Relaxed point defects in Ca2TiO4 (Pbca)

Each is one defect in a periodic cell, named by the atoms that it adds and removes. Nearby atoms may have rearranged, and its site needn't be the most stable one. Unless it was free, the lattice is the bulk crystal's, which may come from another functional.

Mn in place of one Ti atom (Ca32MnO64Ti15, charge +3, atomic moments summing to 2 μB), loosely relaxed in r2SCAN:
112
Lattice="-10.8351 0 0 0 0 11.8819 -5.4176 10.78 0" pbc="T T T"
Ti -5.424 5.401 0.012
Ti -8.137 8.088 0.022
Ti -10.834 10.777 0.001
O -9.697 1.46 0.135
Ti -2.708 2.696 0.063
O -14.788 9.649 0.135
O -4.227 1.523 0.228
O -9.302 4.225 0.203
O -3.854 4.197 0.225
O -9.639 6.948 0.221
O -4.25 6.907 0.192
O -9.298 9.614 0.199
Ca -10.833 2.805 1.748
Ca -8.105 0.094 1.753
Ca -2.581 0.07 1.752
Ca -5.534 2.785 1.76
Ca -8.068 5.528 1.76
Ca -13.488 5.567 1.759
Ca -10.951 8.214 1.759
Ca -5.399 8.264 1.757
O -7.941 2.579 1.92
O -2.342 2.555 1.948
O -5.713 5.26 1.929
O -11.128 5.391 1.924
O -13.355 8.109 1.913
O -7.773 8.089 1.941
O -11.145 10.697 1.937
O -5.594 10.731 1.9
O -10.55 2.627 3.998
O -5.14 2.618 3.983
O -8.406 5.314 3.988
O -2.974 5.32 3.984
O -10.574 8.029 3.986
O -5.133 8.015 3.993
O -13.843 10.711 4.003
O -8.364 10.689 3.986
Ca -5.337 0.121 4.175
Ca -10.79 0.16 4.172
Ca -8.188 2.822 4.187
Ca -2.765 2.831 4.175
Ca -10.785 5.541 4.173
Ca -5.351 5.507 4.169
Ca -13.596 8.234 4.193
Ca -8.199 8.214 4.184
O -6.971 1.545 5.749
O -1.558 1.557 5.736
O -11.985 4.249 5.749
O -6.569 4.24 5.747
O -6.972 6.938 5.739
O -11.991 9.637 5.75
O -6.562 9.63 5.744
O -12.388 6.939 5.755
Ti -2.706 0 5.941
Ti -10.842 2.706 5.95
Ti -5.415 2.692 5.928
Ti -13.542 5.389 5.94
Ti -8.124 5.39 5.94
Ti -5.407 8.073 5.93
Ti -13.541 10.778 5.938
Ti -10.834 8.086 5.951
O -9.686 1.15 6.136
O -4.258 1.142 6.129
O -9.277 3.842 6.14
O -3.861 3.84 6.126
O -9.68 6.539 6.133
O -4.263 6.529 6.131
O -14.691 9.222 6.144
O -9.278 9.234 6.13
Ca -2.654 2.543 7.687
Ca -8.048 2.566 7.696
Ca -5.464 5.236 7.705
Ca -10.898 5.272 7.712
Ca -13.485 7.947 7.704
Ca -8.058 7.959 7.692
Ca -5.461 10.616 7.707
Ca -10.911 10.658 7.704
O -7.885 0.091 7.894
O -2.408 0.067 7.877
O -5.673 2.749 7.893
O -11.114 2.763 7.887
O -13.275 5.458 7.897
O -7.842 5.467 7.89
O -11.109 8.162 7.897
O -5.697 8.151 7.882
O -5.109 0.08 9.943
O -8.469 2.701 9.937
O -13.909 8.23 9.932
O -10.651 0.051 9.977
O -2.898 2.667 9.967
O -5.122 5.391 9.953
O -10.53 5.523 9.951
O -8.306 8.205 9.96
Ca -10.844 2.511 10.124
Ca -5.306 2.56 10.122
Ca -8.176 5.241 10.118
Ca -2.762 5.205 10.121
Ca -10.719 7.993 10.12
Ca -5.418 7.962 10.13
Ca -13.663 10.708 10.127
Ca -8.151 10.69 10.126
O -1.462 1.128 11.743
O -6.95 1.166 11.68
O -6.61 3.832 11.661
O -11.998 3.87 11.684
O -12.396 6.582 11.652
O -6.948 6.553 11.677
O -12.023 9.254 11.653
O -6.55 9.318 11.743
Ti -13.542 8.078 11.819
Ti -8.117 2.685 11.856
Ti -10.827 5.372 11.867
Mn -5.416 10.776 11.877

Mn in place of one Ti atom (Ca32MnO64Ti15, charge +1, atomic moments summing to 2 μB), loosely relaxed in r2SCAN:
112
Lattice="-10.8351 0 0 0 0 11.8819 -5.4176 10.78 0" pbc="T T T"
Ti -2.701 2.697 0.045
Ti -5.426 5.388 0.002
Ti -8.119 8.095 0.025
Ti -10.834 10.778 -0.001
O -9.691 1.489 0.161
O -4.225 1.528 0.234
O -9.296 4.241 0.216
O -3.837 4.209 0.231
O -4.266 6.925 0.205
O -9.659 6.953 0.224
O -9.295 9.618 0.217
O -14.785 9.664 0.169
Ca -8.097 0.138 1.757
Ca -2.599 0.083 1.755
Ca -10.829 2.815 1.752
Ca -5.533 2.802 1.761
Ca -8.056 5.534 1.766
Ca -13.497 5.581 1.761
Ca -10.936 8.229 1.76
Ca -5.449 8.266 1.755
O -2.339 2.548 1.94
O -7.889 2.606 1.929
O -5.702 5.268 1.933
O -11.15 5.371 1.929
O -7.802 8.015 1.949
O -13.327 8.09 1.916
O -11.15 10.705 1.936
O -5.632 10.741 1.883
O -10.553 2.625 3.993
O -5.117 2.607 3.984
O -8.416 5.319 3.992
O -2.984 5.316 3.984
O -10.57 8.023 3.989
O -5.121 8.006 3.991
O -13.851 10.71 3.997
O -8.385 10.688 3.983
Ca -5.331 0.122 4.173
Ca -10.786 0.17 4.166
Ca -8.202 2.839 4.176
Ca -2.754 2.834 4.173
Ca -10.775 5.54 4.175
Ca -5.351 5.531 4.171
Ca -13.606 8.249 4.185
Ca -8.197 8.221 4.177
O -6.98 1.555 5.736
O -1.561 1.558 5.728
O -6.561 4.246 5.731
O -11.979 4.257 5.739
O -12.398 6.948 5.744
O -6.978 6.945 5.732
O -11.985 9.647 5.74
O -6.548 9.646 5.738
Ti -8.132 0.004 5.934
Ti -10.835 2.697 5.949
Ti -5.412 2.688 5.927
Ti -13.542 5.389 5.939
Ti -8.124 5.389 5.94
Ti -5.414 8.08 5.93
Ti -8.117 10.773 5.945
Ti -10.837 8.09 5.953
O -9.701 1.132 6.141
O -4.264 1.131 6.14
O -9.271 3.833 6.147
O -3.851 3.829 6.136
O -9.688 6.533 6.149
O -4.269 6.522 6.14
O -9.269 9.223 6.144
O -14.687 9.219 6.15
Ca -2.642 2.528 7.694
Ca -8.053 2.557 7.702
Ca -10.897 5.247 7.709
Ca -5.473 5.239 7.705
Ca -13.496 7.943 7.707
Ca -8.046 7.939 7.703
Ca -5.463 10.609 7.712
Ca -10.918 10.656 7.707
O -7.865 0.091 7.897
O -2.397 0.067 7.883
O -11.127 2.773 7.889
O -5.679 2.756 7.89
O -13.264 5.462 7.896
O -7.831 5.459 7.888
O -11.132 8.172 7.895
O -5.695 8.156 7.886
O -5.098 0.074 9.945
O -8.448 2.765 9.931
O -10.546 5.512 9.946
O -13.912 8.235 9.94
O -10.617 0.037 9.995
O -2.923 2.69 9.962
O -5.1 5.41 9.95
O -8.359 8.174 9.951
Ca -10.802 2.508 10.124
Ca -5.314 2.548 10.121
Ca -8.193 5.244 10.113
Ca -2.754 5.195 10.118
Ca -10.717 7.975 10.118
Ca -5.422 7.96 10.127
Ca -8.149 10.641 10.123
Ca -13.649 10.696 10.125
O -12.411 6.569 11.647
O -12.025 9.251 11.646
O -1.463 1.113 11.711
O -6.953 1.161 11.662
O -6.59 3.827 11.656
O -11.983 3.854 11.675
O -6.952 6.538 11.665
O -6.556 9.289 11.72
Ti -13.549 8.078 11.834
Ti -8.131 2.681 11.855
Ti -10.823 5.388 11.877
Mn -16.25 10.777 11.881

Mn in place of one Ti atom (Ca32MnO64Ti15, charge -1, atomic moments summing to 3.9 μB), loosely relaxed in r2SCAN:
112
Lattice="-10.8351 0 0 0 0 11.8819 -5.4176 10.78 0" pbc="T T T"
Ti -10.826 5.392 0.001
Ti -13.554 8.097 0.01
Ti -8.102 8.101 0.016
Ti -10.833 10.779 -0.001
O -9.673 1.596 0.196
O -4.295 1.565 0.223
O -9.264 4.265 0.21
O -3.872 4.253 0.211
O -9.684 6.939 0.227
O -4.266 6.942 0.218
O -14.611 9.622 0.24
O -9.269 9.64 0.225
Ca -2.602 0.167 1.731
Ca -5.46 8.294 1.741
Ca -8.094 0.175 1.76
Ca -10.887 2.827 1.75
Ca -5.491 2.857 1.752
Ca -13.472 5.532 1.751
Ca -8.058 5.541 1.756
Ca -10.911 8.23 1.753
O -7.829 2.624 1.949
O -2.412 2.633 1.947
O -11.149 10.697 1.945
O -5.67 10.735 1.914
O -11.124 5.295 1.952
O -5.715 5.302 1.95
O -13.235 7.964 1.965
O -7.819 7.995 1.958
O -10.531 2.612 3.996
O -5.123 2.607 3.995
O -8.424 5.314 3.999
O -3.004 5.312 3.997
O -10.536 8.011 3.998
O -5.122 8.019 3.995
O -13.849 10.696 4.004
O -8.404 10.704 3.984
Ca -10.778 0.161 4.149
Ca -5.342 0.143 4.162
Ca -8.184 2.858 4.167
Ca -2.775 2.853 4.164
Ca -10.771 5.545 4.171
Ca -5.356 5.556 4.165
Ca -13.606 8.237 4.171
Ca -8.185 8.243 4.167
O -6.987 1.557 5.73
O -1.568 1.565 5.715
O -11.977 4.252 5.726
O -6.559 4.253 5.718
O -12.394 6.948 5.724
O -6.98 6.95 5.722
O -11.976 9.647 5.728
O -6.549 9.653 5.726
Ti -2.7 0.002 5.939
Ti -10.835 2.689 5.94
Ti -5.418 2.69 5.935
Ti -13.542 5.389 5.939
Ti -8.124 5.389 5.94
Ti -10.832 8.087 5.944
Ti -5.415 8.089 5.939
Ti -13.548 10.776 5.941
O -9.262 9.221 6.149
O -9.7 1.125 6.153
O -4.273 1.131 6.151
O -9.269 3.828 6.158
O -3.855 3.83 6.155
O -9.689 6.525 6.161
O -4.271 6.526 6.154
O -14.681 9.213 6.165
Ca -8.063 2.535 7.713
Ca -2.643 2.541 7.709
Ca -10.894 5.222 7.714
Ca -5.478 5.234 7.708
Ca -13.474 7.925 7.716
Ca -8.064 7.92 7.713
Ca -10.908 10.635 7.718
Ca -5.471 10.617 7.731
O -7.845 0.075 7.896
O -2.4 0.082 7.876
O -11.126 2.76 7.885
O -5.713 2.767 7.882
O -13.245 5.466 7.882
O -7.826 5.463 7.881
O -11.125 8.172 7.884
O -5.718 8.167 7.883
O -5.099 0.081 9.935
O -8.431 2.784 9.921
O -3.015 2.814 9.915
O -10.533 5.476 9.929
O -5.124 5.483 9.927
O -13.838 8.145 9.933
O -8.42 8.155 9.931
O -10.577 0.044 9.965
Ca -10.79 2.484 10.138
Ca -5.338 2.548 10.127
Ca -8.19 5.238 10.124
Ca -2.776 5.247 10.128
Ca -10.759 7.921 10.127
Ca -5.362 7.951 10.129
Ca -13.646 10.611 10.148
Ca -8.155 10.603 10.12
O -1.638 1.156 11.639
O -6.98 1.138 11.655
O -11.983 3.836 11.661
O -6.564 3.839 11.652
O -12.377 6.525 11.668
O -6.985 6.513 11.669
O -11.954 9.214 11.656
O -6.576 9.183 11.683
Mn -10.833 -0.001 11.881
Ti -8.147 2.678 11.864
Ti -2.695 2.682 11.87
Ti -5.424 5.386 11.878

Mn in place of one Ti atom (Ca32MnO64Ti15, charge +2, atomic moments summing to 1.1 μB), loosely relaxed in r2SCAN:
112
Lattice="-10.8351 0 0 0 0 11.8819 -5.4176 10.78 0" pbc="T T T"
Ti -5.424 5.4 0.009
Ti -8.13 8.092 0.026
Ti -10.834 10.777 0.001
O -9.696 1.472 0.143
Ti -2.707 2.692 0.06
O -14.781 9.652 0.145
O -4.231 1.529 0.233
O -9.298 4.235 0.208
O -3.849 4.201 0.226
O -4.254 6.91 0.199
O -9.642 6.952 0.225
O -9.296 9.615 0.204
Ca -10.835 2.803 1.745
Ca -8.104 0.104 1.754
Ca -2.575 0.068 1.752
Ca -5.534 2.79 1.76
Ca -8.065 5.534 1.763
Ca -13.49 5.571 1.759
Ca -10.947 8.218 1.759
Ca -5.409 8.277 1.756
O -7.927 2.589 1.923
O -2.343 2.558 1.949
O -5.716 5.256 1.929
O -11.137 5.389 1.925
O -13.341 8.101 1.914
O -7.776 8.07 1.946
O -11.152 10.696 1.934
O -5.603 10.733 1.909
O -10.557 2.636 3.994
O -5.133 2.615 3.983
O -8.406 5.319 3.99
O -2.982 5.318 3.984
O -10.569 8.022 3.986
O -5.125 8.003 3.991
O -13.841 10.709 4.001
O -8.378 10.696 3.984
Ca -5.334 0.123 4.171
Ca -10.782 0.17 4.173
Ca -8.2 2.823 4.186
Ca -2.761 2.831 4.174
Ca -10.777 5.531 4.173
Ca -5.352 5.52 4.167
Ca -13.602 8.238 4.189
Ca -8.193 8.22 4.181
O -6.974 1.551 5.745
O -1.563 1.562 5.735
O -6.564 4.246 5.741
O -11.983 4.254 5.745
O -12.392 6.943 5.748
O -6.975 6.943 5.741
O -11.987 9.64 5.743
O -6.558 9.635 5.734
Ti -8.133 0.002 5.938
Ti -5.415 2.69 5.93
Ti -13.542 5.389 5.939
Ti -8.125 5.39 5.941
Ti -10.835 8.088 5.95
Ti -5.412 8.081 5.929
Ti -8.116 10.776 5.942
Ti -10.838 2.697 5.951
O -9.691 1.144 6.146
O -4.262 1.139 6.135
O -9.274 3.837 6.14
O -3.857 3.836 6.131
O -9.686 6.533 6.139
O -4.265 6.525 6.135
O -14.686 9.217 6.145
O -9.274 9.228 6.134
Ca -2.648 2.54 7.691
Ca -8.055 2.558 7.699
Ca -5.471 5.245 7.705
Ca -10.897 5.258 7.714
Ca -13.489 7.946 7.706
Ca -8.048 7.958 7.695
Ca -5.469 10.608 7.707
Ca -10.915 10.656 7.708
O -7.87 0.083 7.896
O -2.409 0.069 7.878
O -11.124 2.775 7.889
O -5.68 2.756 7.893
O -13.268 5.461 7.897
O -7.841 5.464 7.889
O -5.691 8.143 7.885
O -11.116 8.165 7.896
O -5.1 0.082 9.946
O -8.468 2.718 9.932
O -13.908 8.225 9.931
O -10.642 0.049 9.97
O -2.911 2.674 9.965
O -5.113 5.395 9.952
O -10.528 5.527 9.951
O -8.319 8.195 9.958
Ca -10.837 2.497 10.123
Ca -5.308 2.555 10.122
Ca -8.18 5.236 10.115
Ca -2.759 5.202 10.121
Ca -10.717 7.988 10.119
Ca -5.417 7.967 10.133
Ca -13.67 10.708 10.128
Ca -8.148 10.678 10.126
O -12.4 6.577 11.65
O -12.018 9.248 11.649
O -1.469 1.126 11.735
O -6.951 1.165 11.675
O -6.606 3.829 11.657
O -11.994 3.867 11.677
O -6.952 6.545 11.672
O -6.549 9.306 11.735
Ti -13.543 8.082 11.821
Ti -8.122 2.682 11.853
Ti -10.827 5.373 11.87
Mn -5.416 10.777 11.879

Mn in place of one Ti atom (Ca64MnO128Ti31, atomic moments summing to 2.9 μB), loosely relaxed in r2SCAN:
224
Lattice="10.8351 10.78 0 10.8351 -10.78 0 0 10.78 -11.8819" pbc="T T T"
Ti 8.141 2.686 -11.86
Ti 10.833 5.384 -11.879
Ti 8.125 8.082 -11.878
Ti 18.973 8.1 -11.859
Ti 8.125 13.476 -11.879
O 11.982 1.491 -11.716
O 6.982 4.236 -11.664
O 12.382 4.227 -11.675
O 6.562 6.943 -11.662
O 11.99 6.936 -11.666
O 17.416 6.948 -11.656
O 1.5 9.645 -11.688
O 6.968 9.634 -11.663
O 12.395 9.638 -11.666
O 17.807 9.634 -11.653
O 6.564 12.335 -11.662
O 11.987 12.335 -11.668
O 17.423 12.321 -11.659
O 6.975 15.03 -11.662
O 12.4 15.034 -11.67
O 11.985 17.721 -11.666
Ca 10.791 2.793 -10.134
Ca 8.196 5.537 -10.115
Ca 13.601 5.535 -10.124
Ca 5.336 8.241 -10.122
Ca 10.774 8.235 -10.117
Ca 16.184 8.24 -10.116
Ca 2.729 10.92 -10.13
Ca 8.192 10.931 -10.119
Ca 13.608 10.936 -10.115
Ca 19.079 10.907 -10.132
Ca 5.329 13.616 -10.122
Ca 10.773 13.632 -10.116
Ca 16.19 13.619 -10.119
Ca 8.202 16.326 -10.115
Ca 13.602 16.337 -10.119
Ca 10.81 19.065 -10.128
O 10.609 -0.027 -9.969
O 13.805 2.604 -9.952
O 8.441 2.608 -9.932
O 5.116 5.314 -9.941
O 10.547 5.307 -9.938
O 15.951 5.305 -9.941
O 2.982 8.037 -9.949
O 8.425 8.006 -9.936
O 13.839 8.01 -9.938
O 19.283 8.021 -9.927
O 5.105 10.708 -9.942
O 10.543 10.704 -9.938
O 15.951 10.705 -9.936
O 8.424 13.402 -9.937
O 13.84 13.402 -9.94
O 10.55 16.088 -9.938
O 11.131 -2.757 -7.888
O 7.848 -0.077 -7.896
O 13.25 -0.074 -7.884
O 5.711 2.618 -7.887
O 11.128 2.62 -7.888
O 16.538 2.622 -7.891
O 2.416 5.319 -7.887
O 7.831 5.312 -7.886
O 13.253 5.312 -7.889
O 18.667 5.317 -7.888
O 5.703 8.012 -7.89
O 11.131 8.007 -7.885
O 16.548 8.015 -7.886
O 7.826 10.701 -7.888
O 13.248 10.705 -7.883
O 11.133 13.4 -7.884
Ca 10.9 0.163 -7.711
Ca 8.065 2.845 -7.709
Ca 13.479 2.845 -7.712
Ca 5.479 5.542 -7.709
Ca 10.9 5.535 -7.708
Ca 16.314 5.545 -7.709
Ca 2.647 8.243 -7.708
Ca 8.059 8.236 -7.708
Ca 13.481 8.239 -7.708
Ca 18.902 8.236 -7.705
Ca 5.471 10.935 -7.712
Ca 10.898 10.935 -7.708
Ca 16.324 10.928 -7.709
Ca 8.059 13.629 -7.709
Ca 13.483 13.629 -7.708
Ca 10.897 16.331 -7.708
O 9.693 -1.135 -6.155
O 9.272 1.559 -6.153
O 14.689 1.56 -6.152
O 4.27 4.251 -6.155
O 9.688 4.252 -6.152
O 15.109 4.253 -6.15
O 3.855 6.948 -6.151
O 9.27 6.948 -6.151
O 14.69 6.949 -6.154
O 20.109 6.946 -6.153
O 4.273 9.643 -6.15
O 9.691 9.644 -6.154
O 9.269 12.338 -6.158
O 9.69 15.032 -6.154
O 15.106 9.644 -6.148
O 14.688 12.336 -6.149
Ti 10.837 -2.692 -5.941
Ti 8.13 0.001 -5.941
Ti 13.545 0.001 -5.938
Ti 5.417 2.694 -5.942
Ti 10.835 2.697 -5.94
Ti 16.252 2.695 -5.941
Ti 2.708 5.391 -5.941
Ti 8.125 5.39 -5.94
Ti 13.545 5.39 -5.942
Ti 18.962 5.389 -5.941
Ti 5.418 8.085 -5.94
Ti 10.835 8.084 -5.942
Ti 16.253 8.086 -5.94
Ti 8.126 10.78 -5.944
Ti 13.54 10.78 -5.94
Ti 10.833 13.473 -5.94
O 11.981 -4.252 -5.728
O 6.982 -1.555 -5.733
O 12.401 -1.557 -5.724
O 6.564 1.136 -5.733
O 11.98 1.137 -5.728
O 17.397 1.138 -5.731
O 1.561 3.835 -5.729
O 6.98 3.832 -5.727
O 12.4 3.832 -5.73
O 17.815 3.833 -5.731
O 6.562 6.527 -5.731
O 11.983 6.528 -5.729
O 17.4 6.53 -5.727
O 6.981 9.221 -5.73
O 12.398 9.221 -5.729
O 11.977 11.916 -5.727
Ca 10.773 -5.551 -4.173
Ca 8.188 -2.848 -4.174
Ca 13.611 -2.848 -4.173
Ca 10.772 -0.155 -4.173
Ca 16.199 -0.154 -4.169
Ca 5.346 -0.148 -4.173
Ca 2.768 2.545 -4.177
Ca 8.189 2.541 -4.174
Ca 13.611 2.544 -4.173
Ca 19.023 2.538 -4.174
Ca 5.357 5.236 -4.172
Ca 10.771 5.246 -4.173
Ca 16.191 5.239 -4.172
Ca 8.191 7.936 -4.169
Ca 13.605 7.936 -4.172
Ca 10.771 10.617 -4.17
O 10.537 -2.62 -3.998
O 8.423 0.076 -3.999
O 13.844 0.08 -3.993
O 5.122 2.766 -3.996
O 10.539 2.773 -3.997
O 15.967 2.769 -3.992
O 3.003 5.463 -3.994
O 8.417 5.468 -3.993
O 13.839 5.469 -3.996
O 19.254 5.461 -3.995
O 5.132 8.158 -3.991
O 10.542 8.16 -3.993
O 15.959 8.163 -3.994
O 8.421 10.855 -3.998
O 13.822 10.857 -3.985
O 10.539 13.538 -3.994
O 2.387 2.76 -1.955
O 11.12 -5.308 -1.944
O 7.83 -2.622 -1.942
O 13.246 -2.622 -1.944
O 5.72 0.075 -1.945
O 11.128 0.077 -1.944
O 16.566 0.073 -1.939
O 18.688 2.743 -1.933
O 7.832 2.771 -1.943
O 13.245 2.775 -1.946
O 5.72 5.476 -1.941
O 11.123 5.473 -1.944
O 16.554 5.466 -1.941
O 7.865 8.177 -1.929
O 13.229 8.173 -1.95
O 11.061 10.808 -1.913
Ca 10.86 -8.285 -1.754
Ca 8.068 -5.557 -1.763
Ca 13.468 -5.546 -1.766
Ca 10.897 -2.852 -1.766
Ca 5.48 -2.839 -1.763
Ca 16.341 -2.836 -1.759
Ca 8.063 -0.155 -1.767
Ca 13.478 -0.151 -1.763
Ca 18.942 -0.14 -1.752
Ca 5.486 2.54 -1.766
Ca 10.896 2.545 -1.765
Ca 16.334 2.539 -1.76
Ca 8.07 5.245 -1.758
Ca 13.474 5.243 -1.767
Ca 2.591 -0.127 -1.749
Ca 10.879 7.987 -1.748
O 9.686 -6.94 -0.216
O 9.271 -4.254 -0.211
O 14.695 -4.25 -0.22
O 9.684 -1.555 -0.214
O 15.106 -1.555 -0.22
O 4.248 -1.541 -0.223
O 3.864 1.147 -0.229
O 9.275 1.143 -0.215
O 14.703 1.147 -0.219
O 20.17 1.135 -0.193
O 4.254 3.832 -0.225
O 9.68 3.844 -0.215
O 15.108 3.837 -0.22
O 14.688 6.544 -0.218
O 9.289 6.553 -0.207
O 9.688 9.29 -0.166
Ti 5.418 -5.39 0
Ti 13.545 -2.696 -0.002
Mn 0 0 0
Ti 5.413 0.003 -0.001
Ti 10.835 0 0
Ti 16.257 -0.003 0.001
Ti 2.697 2.68 -0.023
Ti 13.545 2.698 -0.004
Ti 5.417 5.39 0
Ti 10.837 5.396 -0.003
Ti 13.529 8.094 -0.022
